Relaxed crystal structures

YTi2Ga4 (I4/mmm), relaxed in r2SCAN+rVV10:
{"group": "I4/mmm", "cell": {"a": 6.661, "c": 5.522}, "sites": [["Y", "2a", 0, 0, 0], ["Ti", "4d", 0, 0.5, 0.25], ["Ga", "8h", 0.3057, 0.3057, 0]]}

Y2InSn3 (Cmmm), relaxed in r2SCAN+rVV10:
{"group": "Cmmm", "cell": {"a": 4.345, "b": 15.379, "c": 4.575}, "sites": [["Y", "4i", 0, 0.3511, 0], ["In", "2c", 0.5, 0, 0.5], ["Sn", "2a", 0, 0, 0], ["Sn", "4j", 0, 0.1795, 0.5]]}

YPd3Al2 (P63/mmc), relaxed in r2SCAN+rVV10:
{"group": "P6_3/mmc", "cell": {"a": 4.319, "c": 12.622}, "sites": [["Y", "2b", 0, 0, 0.25], ["Pd", "2a", 0, 0, 0], ["Pd", "4f", "1/3", "2/3", 0.1264], ["Al", "4f", "1/3", "2/3", 0.5736]]}

YPd3Al2 (Imma), relaxed in r2SCAN+rVV10:
{"group": "Imma", "cell": {"a": 7.52, "b": 9.637, "c": 5.712}, "sites": [["Y", "4e", 0, 0.25, 0.8066], ["Pd", "4c", 0.25, 0.25, 0.25], ["Pd", "8f", 0.2116, 0, 0], ["Al", "8h", 0, 0.0828, 0.3094]]}

Y2NiIn2Sn4 (Cmmm), relaxed in r2SCAN+rVV10:
{"group": "Cmmm", "cell": {"a": 4.307, "b": 22.734, "c": 4.369}, "sites": [["Y", "4i", 0, 0.1784, 0], ["Ni", "2c", 0.5, 0, 0.5], ["In", "4j", 0, 0.0687, 0.5], ["Sn", "4i", 0, 0.433, 0], ["Sn", "4j", 0, 0.295, 0.5]]}

Y4Pd3Si (Pmm2), relaxed in r2SCAN+rVV10:
{"group": "Pmm2", "cell": {"a": 3.915, "b": 4.269, "c": 10.653}, "sites": [["Y", "1a", 0, 0, 0], ["Y", "1b", 0, 0.5, 0.2774], ["Y", "1c", 0.5, 0, 0.4978], ["Y", "1d", 0.5, 0.5, 0.7789], ["Pd", "1a", 0, 0, 0.7226], ["Pd", "1b", 0, 0.5, 0.5538], ["Pd", "1c", 0.5, 0, 0.2137], ["Si", "1d", 0.5, 0.5, 0.0602]]}

Y2InSn3 (Amm2), relaxed in r2SCAN+rVV10:
{"group": "Amm2", "cell": {"a": 4.312, "b": 4.444, "c": 16.092}, "sites": [["Y", "2a", 0, 0, 0.099], ["Y", "2b", 0.5, 0, 0.9086], ["Sn", "2a", 0, 0, 0.4387], ["Sn", "2b", 0.5, 0, 0.5714], ["Sn", "2a", 0, 0, 0.7513], ["In", "2b", 0.5, 0, 0.2571]]}
